Relaxed point defects in InPCdSe (Pmn21)

Each is one defect in a periodic cell, named by the atoms that it adds and removes. Nearby atoms may have rearranged, and its site needn't be the most stable one. Unless it was free, the lattice is the bulk crystal's, which may come from another functional.

Cd in place of one P atom (Cd13In12P11Se12, charge -3), relaxed in r2SCAN:
48
Lattice="0 8.548 -6.0336 0 8.548 6.0336 12.6631 0 0" pbc="T T T"
P 2.032 9.546 -4.741
P 10.642 9.551 -4.748
P 6.335 9.609 -4.62
Cd 2.092 11.584 -3.27
Cd 10.592 11.588 -3.27
Cd 6.344 11.669 -3.138
In 6.33 7.628 -3.047
In 2.152 7.706 -3.028
In 10.509 7.704 -3.041
P 4.249 7.546 -1.594
P 8.413 7.548 -1.601
P 12.659 7.49 -1.645
Se 4.238 3.117 -1.491
Se 8.409 3.111 -1.501
Se 0.011 11.709 -1.549
Se 4.209 11.766 -1.534
Se 8.475 11.761 -1.528
Se 12.655 3.069 -1.391
Cd 4.187 5.439 -0.166
Cd 8.441 5.435 -0.187
Cd 12.659 5.418 -0.16
In 12.662 9.491 -0.076
Cd 4.183 14.075 -0.148
Cd 8.473 14.077 -0.149
In 4.212 0.892 0.02
In 8.462 0.898 0.022
In 8.457 9.544 -0.032
In 4.22 9.55 -0.036
Cd 0.015 14.623 0.544
P 2.115 9.617 1.348
Se 10.487 5.393 1.445
P 6.335 9.613 1.369
P 10.554 9.6 1.364
Se 2.145 5.407 1.477
Se 6.324 5.403 1.48
Se 6.328 13.943 1.509
Se 2.293 13.885 1.741
Se 10.383 13.883 1.723
Cd 6.319 11.628 2.889
In 6.329 7.63 2.992
Cd 2.021 11.546 2.984
Cd 10.625 11.545 2.981
In 1.915 7.819 3.208
In 10.732 7.76 3.188
Cd 0.005 5.911 3.876
P 4.231 7.541 4.37
P 8.427 7.549 4.372
In 0.016 8.786 5.51

Cd in place of one P atom (Cd13In12P11Se12, charge +2, atomic moments summing to 0.5 μB), loosely relaxed in r2SCAN:
48
Lattice="0 8.548 -6.0336 0 8.548 6.0336 12.6631 0 0" pbc="T T T"
P 2.162 9.546 -4.66
P 6.316 9.605 -4.632
P 10.463 9.584 -4.635
Cd 2.199 11.619 -3.165
In 6.33 7.614 -3.075
Cd 6.308 11.628 -3.127
Cd 10.422 11.652 -3.144
In 2.114 7.609 -3.015
In 10.535 7.626 -3.019
P 12.654 7.535 -1.654
Se 12.655 3.192 -1.568
P 4.232 7.529 -1.645
P 8.425 7.526 -1.639
Se 12.653 11.777 -1.559
Se 4.278 3.163 -1.495
Se 8.411 3.202 -1.478
Se 4.213 11.716 -1.478
Se 8.399 11.738 -1.475
Cd 4.309 5.48 -0.19
Cd 12.649 5.5 -0.158
Cd 8.369 14.048 -0.167
In 4.274 0.95 -0.079
In 8.363 0.982 -0.072
Cd 8.397 5.505 -0.137
In 8.419 9.493 -0.056
Cd 4.304 14.007 -0.15
In 0 9.46 -0.018
In 4.229 9.482 -0.043
In 12.639 1.391 0.284
Cd 0.032 13.455 0.481
Se 2.155 5.31 1.4
P 2.107 9.554 1.393
P 6.328 9.603 1.362
P 10.543 9.614 1.362
Se 6.333 5.366 1.526
Se 10.539 5.372 1.477
Se 6.344 13.923 1.541
Se 2.268 13.892 1.615
Se 10.434 13.935 1.567
In 2.316 7.533 2.916
In 6.338 7.618 2.912
Cd 2.207 11.533 2.947
Cd 6.352 11.611 2.87
Cd 10.451 11.595 2.915
In 10.407 7.659 2.968
Cd 0.009 6.281 3.856
P 4.31 7.499 4.418
P 8.366 7.545 4.411

Cd in place of one P atom (Cd13In12P11Se12, charge +4, atomic moments summing to 0.5 μB), relaxed in r2SCAN:
48
Lattice="0 8.548 -6.0336 0 8.548 6.0336 12.6631 0 0" pbc="T T T"
P 2.191 9.553 -4.633
P 6.332 9.581 -4.633
P 10.472 9.552 -4.635
Cd 2.287 11.534 -3.079
Cd 10.366 11.525 -3.073
Cd 6.33 11.587 -3.135
In 2.138 7.606 -3.007
In 6.33 7.615 -3.046
In 10.521 7.607 -3.009
P 12.66 7.548 -1.672
P 4.232 7.544 -1.605
P 8.428 7.545 -1.605
Se 12.658 11.741 -1.581
Se 0.006 3.171 -1.54
Se 4.263 3.206 -1.458
Se 8.415 3.21 -1.457
Se 4.281 11.748 -1.443
Se 8.374 11.75 -1.437
Cd 12.653 5.491 -0.255
Cd 4.377 5.502 -0.171
Cd 8.286 5.505 -0.168
In 4.28 0.998 -0.058
In 8.383 1 -0.06
Cd 4.293 14.01 -0.09
Cd 8.377 14.019 -0.093
In 0.007 9.417 -0.012
In 4.277 9.519 -0.041
In 8.387 9.519 -0.039
In 0.001 1.433 0.368
Cd 0.001 13.531 0.367
P 6.332 9.607 1.429
P 2.11 9.682 1.363
P 10.56 9.684 1.357
Se 2.092 5.336 1.51
Se 10.567 5.334 1.523
Se 6.33 5.366 1.591
Se 2.21 13.934 1.581
Se 6.335 13.939 1.569
Se 10.454 13.934 1.58
In 2.513 7.662 2.737
In 10.133 7.669 2.727
Cd 6.341 11.646 2.898
In 6.324 7.619 2.971
Cd 2.208 11.64 2.965
Cd 10.469 11.637 2.963
Cd 0 5.777 3.286
P 4.261 7.508 4.471
P 8.391 7.512 4.464

Cd in place of one P atom (Cd13In12P11Se12, charge -2, atomic moments summing to 0.5 μB), relaxed in r2SCAN:
48
Lattice="0 8.548 -6.0336 0 8.548 6.0336 12.6631 0 0" pbc="T T T"
P 2.015 9.538 -4.727
P 10.658 9.532 -4.736
P 6.335 9.628 -4.579
Cd 2.095 11.559 -3.225
Cd 10.593 11.556 -3.234
Cd 6.343 11.677 -3.088
In 6.329 7.62 -3.027
In 2.106 7.674 -3.041
In 10.552 7.667 -3.049
P 4.217 7.528 -1.608
P 8.442 7.531 -1.61
P 12.659 7.486 -1.613
Se 4.208 3.133 -1.485
Se 8.441 3.131 -1.486
Se 12.653 3.13 -1.456
Se 0.012 11.694 -1.471
Se 4.194 11.745 -1.504
Se 8.492 11.746 -1.508
Cd 4.2 5.445 -0.154
Cd 8.438 5.445 -0.159
Cd 0.001 5.415 -0.143
Cd 4.232 14.056 -0.13
Cd 8.434 14.061 -0.135
In 4.221 0.913 0.048
In 8.449 0.916 0.047
In -0.001 9.453 -0.007
In 4.198 9.518 -0.019
In 8.466 9.521 -0.023
Cd 0.011 14.259 0.086
P 2.114 9.586 1.407
P 6.332 9.615 1.363
P 10.545 9.586 1.406
Se 2.133 5.393 1.533
Se 6.322 5.398 1.503
Se 10.517 5.383 1.51
Se 2.185 13.936 1.598
Se 6.332 13.921 1.553
Se 10.487 13.931 1.588
Cd 2.037 11.616 2.915
Cd 6.323 11.604 2.931
Cd 10.605 11.616 2.913
In 6.33 7.642 2.972
Cd 12.653 5.865 3.388
In 1.94 7.93 3.422
In 10.716 7.911 3.399
P 4.276 7.544 4.42
P 8.386 7.553 4.417
In 0.013 8.996 5.521

Cd in place of one In atom (Cd13In11P12Se12, charge -1), relaxed in r2SCAN:
48
Lattice="0 8.548 -6.0336 0 8.548 6.0336 12.6631 0 0" pbc="T T T"
P 2.11 9.587 -4.629
P 6.332 9.581 -4.635
P 10.555 9.588 -4.631
Cd 2.128 11.587 -3.114
Cd 6.335 11.6 -3.108
Cd 10.544 11.585 -3.111
In 2.111 7.633 -3.047
In 6.328 7.612 -3.029
In 10.544 7.635 -3.048
P 4.22 7.502 -1.606
P 8.437 7.503 -1.605
P 12.659 7.519 -1.617
Se 0.001 3.206 -1.497
Se 4.22 3.164 -1.479
Se 8.444 3.165 -1.481
Se 0.004 11.724 -1.471
Se 4.233 11.732 -1.453
Se 8.435 11.732 -1.453
Cd 4.215 5.463 -0.102
Cd 8.438 5.463 -0.102
Cd 12.655 5.467 -0.129
Cd 4.212 14.05 -0.095
Cd 12.653 14.048 -0.122
Cd 8.441 14.051 -0.095
Cd 0.003 0.928 -0.029
In 4.2 0.937 0.009
In 8.465 0.939 0.009
In 0.001 9.493 -0.024
In 4.215 9.485 -0.016
In 8.447 9.485 -0.015
P 2.11 9.581 1.407
P 6.33 9.581 1.401
P 10.553 9.581 1.406
Se 2.108 5.351 1.531
Se 6.327 5.363 1.55
Se 10.544 5.35 1.532
Se 2.105 13.929 1.539
Se 10.546 13.928 1.542
Se 6.326 13.921 1.55
Cd 2.081 11.623 2.919
Cd 6.331 11.608 2.924
Cd 10.585 11.62 2.92
In 2.08 7.581 2.993
In 6.328 7.604 3.005
In 10.576 7.581 2.991
P 4.212 7.523 4.412
P 8.445 7.523 4.412
P 12.659 7.506 4.401

In in place of one Se atom (Cd12In13P12Se11, charge +3), relaxed in r2SCAN:
48
Lattice="0 8.548 -6.0336 0 8.548 6.0336 12.6631 0 0" pbc="T T T"
P 2.135 9.457 -4.669
P 10.533 9.46 -4.656
P 6.337 9.576 -4.579
Cd 2.593 11.515 -3.396
Cd 10.075 11.525 -3.392
In 2.172 7.559 -2.981
In 6.327 7.565 -3.04
In 10.482 7.559 -2.97
Cd 6.335 11.569 -3.021
In 12.654 13.136 -2.505
P 12.661 7.473 -1.655
P 4.247 7.471 -1.575
P 8.403 7.467 -1.57
Se 0.004 3.124 -1.483
Se 4.218 3.137 -1.447
Se 8.455 3.136 -1.447
Se 4.208 11.713 -1.397
Se 8.458 11.715 -1.394
Cd 12.661 5.41 -0.19
Cd 4.305 5.424 -0.116
Cd 8.332 5.419 -0.114
Cd 4.262 14.038 -0.064
Cd 8.394 14.043 -0.065
In 4.287 0.905 -0.027
In 8.391 0.904 -0.027
In 12.661 0.972 0.005
In 4.259 9.439 -0.008
In 8.413 9.439 -0.009
In 0.007 9.098 0.218
Cd 12.66 14.454 0.326
P 2.139 9.584 1.408
P 6.335 9.587 1.426
P 10.535 9.593 1.402
Se 6.319 5.302 1.601
Se 2.076 5.379 1.567
Se 10.572 5.38 1.552
Se 2.168 13.875 1.591
Se 6.33 13.876 1.581
Se 10.487 13.881 1.593
In 6.337 7.58 2.956
In 10.468 7.658 3.042
Cd 2.127 11.576 2.963
Cd 6.337 11.591 2.962
Cd 10.546 11.582 2.961
In 2.207 7.655 3.055
P 0.004 7.493 4.382
P 4.282 7.476 4.438
P 8.397 7.478 4.434

In in place of one Se atom (Cd12In13P12Se11, charge +5), relaxed in r2SCAN:
48
Lattice="0 8.548 -6.0336 0 8.548 6.0336 12.6631 0 0" pbc="T T T"
P 2.182 9.408 -4.639
P 10.484 9.397 -4.639
P 6.334 9.556 -4.546
Cd 9.962 11.449 -3.4
Cd 2.677 11.459 -3.389
In 6.332 7.525 -3.043
Cd 6.322 11.516 -2.965
In 2.187 7.515 -2.948
In 10.473 7.503 -2.944
P 12.662 7.473 -1.657
P 4.257 7.454 -1.553
P 8.399 7.451 -1.551
Se 0.003 3.022 -1.515
Se 4.21 3.099 -1.441
Se 8.464 3.092 -1.435
Se 4.202 11.705 -1.364
Se 8.449 11.697 -1.366
Cd 0.016 5.344 -0.345
Cd 4.478 5.38 -0.199
Cd 8.189 5.376 -0.199
In 4.322 0.881 -0.025
In 8.35 0.867 -0.026
In 4.283 9.427 -0.007
In 8.389 9.424 -0.005
Cd 4.268 14.007 -0.024
Cd 8.375 14.002 -0.029
In 0.001 1.097 0.222
In 0.006 9.067 0.236
Cd 12.651 14.496 0.363
P 2.146 9.627 1.37
P 6.335 9.571 1.44
P 10.525 9.618 1.368
Se 6.332 5.247 1.646
Se 2.092 5.34 1.587
Se 10.6 5.32 1.594
Se 6.325 13.84 1.612
Se 2.155 13.875 1.586
Se 10.489 13.866 1.587
In 6.33 7.563 2.936
Cd 2.15 11.597 2.95
Cd 10.52 11.585 2.948
Cd 6.339 11.559 2.982
In 0.017 5.391 3.089
In 2.323 7.814 3.078
In 10.342 7.791 3.062
P 12.662 7.545 4.361
P 4.321 7.436 4.473
P 8.344 7.428 4.465

In in place of one Se atom (Cd12In13P12Se11, charge -1), loosely relaxed in r2SCAN:
48
Lattice="0 8.548 -6.0336 0 8.548 6.0336 12.6631 0 0" pbc="T T T"
P 2.116 9.445 -4.717
P 6.314 9.611 -4.607
P 10.543 9.562 -4.647
Cd 10.768 11.779 -3.464
Cd 1.708 11.47 -3.312
In 2.095 7.57 -3.01
In 6.304 7.616 -3.045
Cd 6.292 11.6 -3
In 10.544 7.709 -2.897
P 0.022 7.518 -1.557
P 4.216 7.521 -1.594
P 8.378 7.599 -1.576
Se 8.601 11.726 -1.554
Se 12.661 3.186 -1.451
Se 4.007 11.67 -1.541
Se 4.208 3.167 -1.439
Se 8.433 3.152 -1.448
In 12.51 11.908 -1.284
Cd 8.333 5.503 -0.175
In 12.647 0.922 -0.066
Cd 0.047 5.486 -0.106
Cd 4.22 5.49 -0.084
Cd 4.155 13.927 -0.076
Cd 8.423 13.969 -0.093
In 4.243 0.9 -0.039
In 8.418 0.91 0.002
In 0.15 9.544 0.019
In 4.207 9.505 0.008
In 8.485 9.559 0.035
Cd 12.406 14.155 0.117
Se 10.481 5.537 1.386
P 6.339 9.613 1.412
P 10.604 9.576 1.436
P 2.182 9.481 1.538
Se 2.125 5.336 1.555
Se 6.316 5.334 1.573
Se 2.05 13.9 1.577
Se 6.29 13.897 1.556
Se 10.354 14.016 1.762
Cd 2.099 11.588 2.928
Cd 10.561 11.605 2.927
In 6.328 7.595 2.978
In 10.521 7.63 3.033
Cd 6.313 11.61 2.964
In 2.119 7.51 3.093
P 8.407 7.476 4.444
P 12.624 7.49 4.441
P 4.265 7.43 4.457

In in place of one Se atom (Cd12In13P12Se11, charge -3), relaxed in r2SCAN:
48
Lattice="0 8.548 -6.0336 0 8.548 6.0336 12.6631 0 0" pbc="T T T"
P 10.509 9.55 -4.734
P 2.132 9.582 -4.705
P 6.328 9.585 -4.695
Cd 10.675 11.536 -3.156
Cd 2.011 11.614 -3.161
In 6.336 7.653 -3.057
Cd 6.346 11.561 -3.083
In 2.089 7.726 -2.971
In 10.572 7.686 -3.003
P 4.251 7.61 -1.614
P 8.422 7.603 -1.615
P 12.655 7.557 -1.568
Se 4.214 3.145 -1.472
Se 0.002 3.226 -1.492
Se 8.45 3.151 -1.474
Se 4.251 11.695 -1.48
Se 8.432 11.704 -1.473
In 0.004 11.989 -1.497
Cd 4.241 5.524 -0.203
Cd 8.445 5.528 -0.183
In 4.212 0.856 -0.071
In 8.426 0.853 -0.094
In 12.66 0.961 -0.087
Cd 12.651 5.521 -0.11
In 12.629 9.703 -0.094
Cd 4.199 13.954 -0.069
Cd 8.465 13.951 -0.052
In 4.195 9.533 0.048
In 8.466 9.532 0.047
Cd 0.06 14.056 0.098
Se 2.178 5.403 1.425
P 6.329 9.559 1.444
Se 6.332 5.299 1.468
Se 10.491 5.368 1.456
P 2.09 9.512 1.452
P 10.555 9.49 1.484
Se 6.33 13.91 1.595
Se 2.209 13.999 1.712
Se 10.499 13.973 1.664
Cd 2.097 11.581 2.881
Cd 10.569 11.583 2.882
In 2.092 7.54 3.015
In 6.319 7.51 2.951
In 10.551 7.505 3.035
Cd 6.332 11.585 2.953
P 4.24 7.41 4.403
P 8.394 7.391 4.402
P 12.661 7.486 4.463

In in place of one Se atom (Cd12In13P12Se11, charge +2, atomic moments summing to 0.5 μB), relaxed in r2SCAN:
48
Lattice="0 8.548 -6.0336 0 8.548 6.0336 12.6631 0 0" pbc="T T T"
P 2.125 9.44 -4.659
P 10.542 9.439 -4.656
P 6.338 9.541 -4.582
Cd 2.506 11.446 -3.28
Cd 10.105 11.464 -3.326
Cd 6.324 11.558 -3.058
In 2.128 7.53 -2.97
In 6.325 7.549 -3.004
In 10.526 7.533 -2.964
In 12.641 13.099 -2.404
P 4.226 7.476 -1.564
P 8.426 7.478 -1.566
P 12.66 7.487 -1.604
Se 0.006 3.166 -1.477
Se 4.22 3.135 -1.441
Se 8.458 3.131 -1.44
Se 4.235 11.702 -1.383
Se 8.424 11.705 -1.389
In 0.021 9.613 -0.187
Cd 4.282 5.423 -0.098
Cd 8.369 5.424 -0.105
Cd 0.003 5.459 -0.132
Cd 4.262 14.049 -0.077
Cd 8.405 14.05 -0.077
In 4.273 0.898 -0.02
In 8.401 0.89 -0.025
In 0.002 0.997 -0.018
In 4.231 9.437 0.04
In 8.451 9.439 0.034
Cd 12.662 14.459 0.344
P 10.614 9.577 1.35
P 2.074 9.57 1.365
P 6.341 9.568 1.429
Se 2.083 5.318 1.606
Se 6.328 5.306 1.594
Se 10.569 5.329 1.59
Se 2.178 13.853 1.591
Se 6.333 13.874 1.579
Se 10.484 13.855 1.595
Cd 10.546 11.522 2.946
In 2.158 7.647 2.997
In 6.333 7.577 2.98
In 10.512 7.661 2.991
Cd 2.131 11.524 2.95
Cd 6.339 11.575 2.962
P 0.002 7.508 4.401
P 4.243 7.486 4.417
P 8.429 7.482 4.41

In in place of one Se atom (Cd12In13P12Se11, charge +4, atomic moments summing to 0.6 μB), loosely relaxed in r2SCAN:
48
Lattice="0 8.548 -6.0336 0 8.548 6.0336 12.6631 0 0" pbc="T T T"
P 2.151 9.45 -4.653
P 10.514 9.441 -4.645
P 6.332 9.553 -4.557
Cd 2.599 11.518 -3.397
Cd 10.058 11.512 -3.397
In 6.33 7.53 -3.03
In 10.481 7.538 -2.965
In 2.176 7.551 -2.972
Cd 6.329 11.54 -3.002
P 12.661 7.483 -1.659
P 4.243 7.461 -1.559
P 8.41 7.454 -1.554
Se 0.003 3.078 -1.486
Se 4.215 3.117 -1.441
Se 8.457 3.112 -1.434
Se 4.198 11.71 -1.395
Se 8.462 11.705 -1.394
Cd 0.003 5.393 -0.261
Cd 4.373 5.397 -0.141
Cd 8.284 5.39 -0.134
Cd 4.271 14.017 -0.051
Cd 8.379 14.017 -0.056
In 4.296 0.89 -0.023
In 8.375 0.881 -0.016
In 4.27 9.441 -0.01
In 8.406 9.436 -0.008
In 0 0.984 0.081
In 0.009 9.084 0.234
Cd 12.656 14.432 0.324
P 2.146 9.611 1.396
P 6.336 9.58 1.43
P 10.53 9.609 1.392
Se 6.325 5.278 1.625
Se 2.064 5.39 1.564
Se 10.604 5.378 1.568
Se 2.166 13.884 1.586
Se 6.328 13.851 1.598
Se 10.484 13.878 1.586
In 6.332 7.576 2.951
In 2.255 7.713 3.05
In 10.414 7.711 3.044
Cd 2.133 11.595 2.962
Cd 6.339 11.568 2.979
Cd 10.537 11.588 2.963
In 0.004 4.947 3.356
P 0.003 7.516 4.349
P 8.376 7.455 4.447
P 4.293 7.457 4.453

In in place of one Se atom (Cd12In13P12Se11, charge -2, atomic moments summing to 0.5 μB), loosely relaxed in r2SCAN:
48
Lattice="0 8.548 -6.0336 0 8.548 6.0336 12.6631 0 0" pbc="T T T"
P 2.134 9.525 -4.709
P 10.536 9.521 -4.706
P 6.337 9.603 -4.645
Cd 1.879 11.612 -3.313
Cd 10.757 11.619 -3.325
In 6.336 7.628 -3.058
In 2.102 7.665 -2.979
In 10.564 7.655 -2.973
Cd 6.329 11.581 -3.02
P 0.004 7.52 -1.57
P 4.251 7.583 -1.609
P 8.417 7.576 -1.601
Se 0.004 3.201 -1.475
Se 4.222 3.157 -1.462
Se 8.449 3.155 -1.463
Se 4.123 11.696 -1.528
Se 8.538 11.701 -1.527
In 12.652 11.929 -1.407
Cd 4.263 5.514 -0.168
Cd 8.398 5.506 -0.157
In 0.005 0.937 -0.083
In 8.428 0.883 -0.052
Cd 0.009 5.495 -0.113
Cd 8.458 13.948 -0.084
Cd 4.193 13.953 -0.091
In 4.245 0.886 -0.048
In 4.199 9.535 0.023
In 8.482 9.534 0.025
In 0.004 9.603 -0.044
Cd 12.656 14.088 0.083
Se 2.174 5.421 1.448
Se 10.499 5.424 1.443
P 6.338 9.593 1.413
Se 6.328 5.317 1.528
P 2.115 9.519 1.467
P 10.562 9.511 1.476
Se 6.326 13.901 1.564
Se 2.177 13.972 1.662
Se 10.476 13.969 1.664
Cd 2.103 11.592 2.901
Cd 10.568 11.59 2.9
In 2.112 7.559 3.037
In 6.328 7.563 2.956
In 10.541 7.551 3.047
Cd 6.334 11.598 2.951
P 4.255 7.44 4.42
P 8.399 7.429 4.423
P 12.66 7.492 4.444

In in place of one P atom (Cd12In13P11Se12, charge -2), loosely relaxed in r2SCAN:
48
Lattice="0 8.548 -6.0336 0 8.548 6.0336 12.6631 0 0" pbc="T T T"
P 6.34 9.591 -4.65
P 2.135 9.661 -4.557
P 10.545 9.652 -4.566
Cd 6.342 11.657 -3.194
In 6.329 7.627 -3.056
Cd 2.134 11.694 -3.069
Cd 10.544 11.684 -3.075
In 2.116 7.641 -3.036
In 10.545 7.638 -3.039
P 4.24 7.543 -1.626
P 8.42 7.546 -1.628
P 12.661 7.496 -1.628
Se 4.261 3.136 -1.484
Se 8.395 3.127 -1.486
Se 0.002 3.197 -1.458
Se 0.006 11.702 -1.453
Se 4.288 11.804 -1.488
Se 8.394 11.8 -1.487
Cd 4.245 5.468 -0.182
Cd 8.397 5.466 -0.196
Cd 12.661 5.473 -0.113
In 0.001 9.481 -0.055
In 8.428 9.549 -0.071
In 4.244 9.551 -0.075
Cd 4.183 14.102 -0.103
Cd 8.463 14.099 -0.099
In 0.017 0.9 0.002
In 4.2 0.921 0
In 8.479 0.915 -0.001
Cd 12.642 13.858 0.225
P 2.152 9.615 1.314
P 10.516 9.598 1.323
Se 2.175 5.334 1.429
Se 10.472 5.319 1.412
P 6.334 9.589 1.364
Se 6.328 5.419 1.502
Se 6.321 13.943 1.531
Se 10.413 13.85 1.715
Se 2.228 13.865 1.701
In 2.12 7.615 2.906
In 10.535 7.581 2.903
Cd 6.326 11.61 2.864
In 6.328 7.641 3.02
Cd 2.104 11.518 2.974
Cd 10.558 11.497 2.985
P 4.23 7.544 4.383
P 8.425 7.54 4.382
In 12.659 7.241 4.486

In in place of one P atom (Cd12In13P11Se12, charge -1, atomic moments summing to 0.5 μB), loosely relaxed in r2SCAN:
48
Lattice="0 8.548 -6.0336 0 8.548 6.0336 12.6631 0 0" pbc="T T T"
P 6.332 9.61 -4.666
P 2.16 9.661 -4.543
P 10.501 9.678 -4.534
Cd 6.327 11.646 -3.171
In 6.328 7.652 -3.066
Cd 2.158 11.694 -3.062
Cd 10.516 11.719 -3.063
In 2.121 7.651 -3.016
In 10.532 7.655 -3.022
P 4.244 7.544 -1.627
P 8.411 7.541 -1.629
P 12.656 7.507 -1.629
Se 4.254 3.141 -1.506
Se 12.656 3.125 -1.457
Se 8.412 3.151 -1.507
Se 0.007 11.74 -1.457
Se 4.274 11.781 -1.456
Se 8.384 11.795 -1.472
Cd 4.277 5.467 -0.198
Cd 8.368 5.469 -0.187
Cd 12.646 5.448 -0.148
In 8.42 9.538 -0.07
Cd 4.241 14.085 -0.103
Cd 8.428 14.099 -0.114
In 4.201 0.932 -0.022
In 8.468 0.942 -0.022
In 4.225 9.525 -0.046
In 12.662 9.477 -0.03
In 12.656 0.911 0.146
Cd 0.033 13.817 0.234
P 10.512 9.6 1.328
Se 2.175 5.29 1.385
Se 10.47 5.323 1.397
P 2.131 9.555 1.363
P 6.329 9.59 1.363
Se 6.319 5.407 1.52
Se 6.34 13.947 1.554
Se 10.462 13.906 1.638
Se 2.233 13.885 1.672
In 2.2 7.484 2.9
In 10.478 7.559 2.881
Cd 10.557 11.537 2.947
Cd 6.333 11.606 2.864
In 6.338 7.644 2.998
Cd 2.1 11.51 2.963
In 12.658 7.374 4.438
P 4.264 7.528 4.392
P 8.413 7.547 4.386

In in place of one Cd atom (Cd11In13P12Se12, charge +1), relaxed in r2SCAN:
48
Lattice="0 8.548 -6.0336 0 8.548 6.0336 12.6631 0 0" pbc="T T T"
P 2.117 9.599 -4.633
P 6.335 9.596 -4.638
P 10.551 9.599 -4.632
In 6.331 7.611 -3.056
Cd 2.149 11.63 -3.122
Cd 6.335 11.612 -3.112
Cd 10.523 11.629 -3.12
In 2.111 7.635 -3.032
In 10.55 7.636 -3.032
P 0 7.519 -1.622
P 4.223 7.499 -1.629
P 8.438 7.499 -1.629
Se 0.005 3.176 -1.483
Se 4.221 3.185 -1.489
Se 8.45 3.186 -1.49
Se 4.225 11.714 -1.463
Se 8.446 11.714 -1.463
Se 0.005 11.754 -1.456
Cd 4.232 5.477 -0.101
Cd 8.429 5.477 -0.102
Cd 12.659 5.483 -0.105
Cd 4.259 14.021 -0.123
Cd 8.405 14.02 -0.122
In 12.661 14.015 -0.096
In 0.003 0.973 0.005
In 4.231 0.96 -0.029
In 8.439 0.961 -0.03
In 0.003 9.466 0.011
In 4.229 9.471 -0.025
In 8.44 9.471 -0.026
P 2.116 9.565 1.408
P 6.334 9.574 1.395
P 10.551 9.565 1.408
Se 2.106 5.367 1.533
Se 6.331 5.363 1.546
Se 10.552 5.367 1.534
Se 2.078 13.919 1.506
Se 6.331 13.91 1.549
Se 10.583 13.918 1.508
Cd 2.112 11.585 2.923
Cd 6.335 11.596 2.913
Cd 10.56 11.582 2.924
In 2.143 7.576 2.993
In 6.331 7.598 2.986
In 10.518 7.577 2.993
P 0 7.506 4.434
P 4.23 7.516 4.428
P 8.431 7.515 4.428

In in place of one Cd atom (Cd11In13P12Se12, charge -1), relaxed in r2SCAN:
48
Lattice="0 8.548 -6.0336 0 8.548 6.0336 12.6631 0 0" pbc="T T T"
P 2.131 9.523 -4.688
P 10.529 9.534 -4.685
P 6.331 9.561 -4.627
Cd 2.186 11.57 -3.233
Cd 6.331 11.627 -3.159
Cd 10.495 11.581 -3.233
In 2.136 7.636 -2.983
In 6.33 7.598 -3.017
In 10.518 7.651 -2.977
Se 0.007 11.455 -1.771
P 12.66 7.456 -1.603
P 4.241 7.574 -1.569
P 8.414 7.587 -1.561
Se 0.005 3.169 -1.464
Se 4.236 11.757 -1.507
Se 8.44 11.762 -1.516
Se 4.235 3.157 -1.424
Se 8.434 3.16 -1.426
In 12.659 0.896 -0.057
Cd 12.662 5.446 -0.09
Cd 4.204 5.501 -0.129
Cd 8.457 5.505 -0.128
In 0.007 9.47 -0.069
Cd 8.452 14.05 -0.113
Cd 4.223 14.053 -0.112
In 4.243 0.895 -0.036
In 8.42 0.896 -0.036
In 4.246 9.554 0.002
In 8.421 9.57 0.009
In 0.002 13.757 0.04
P 2.112 9.623 1.372
P 10.561 9.632 1.37
P 6.332 9.653 1.449
Se 2.122 5.39 1.534
Se 6.329 5.387 1.508
Se 10.538 5.396 1.534
Se 6.337 13.943 1.526
Se 2.385 13.942 1.766
Se 10.292 13.957 1.766
Cd 2.134 11.601 2.95
Cd 10.538 11.609 2.948
In 6.329 7.616 2.974
In 2.072 7.652 2.977
In 10.586 7.661 2.976
Cd 6.333 11.681 2.953
P 4.213 7.504 4.368
P 8.446 7.505 4.369
P 12.66 7.487 4.39
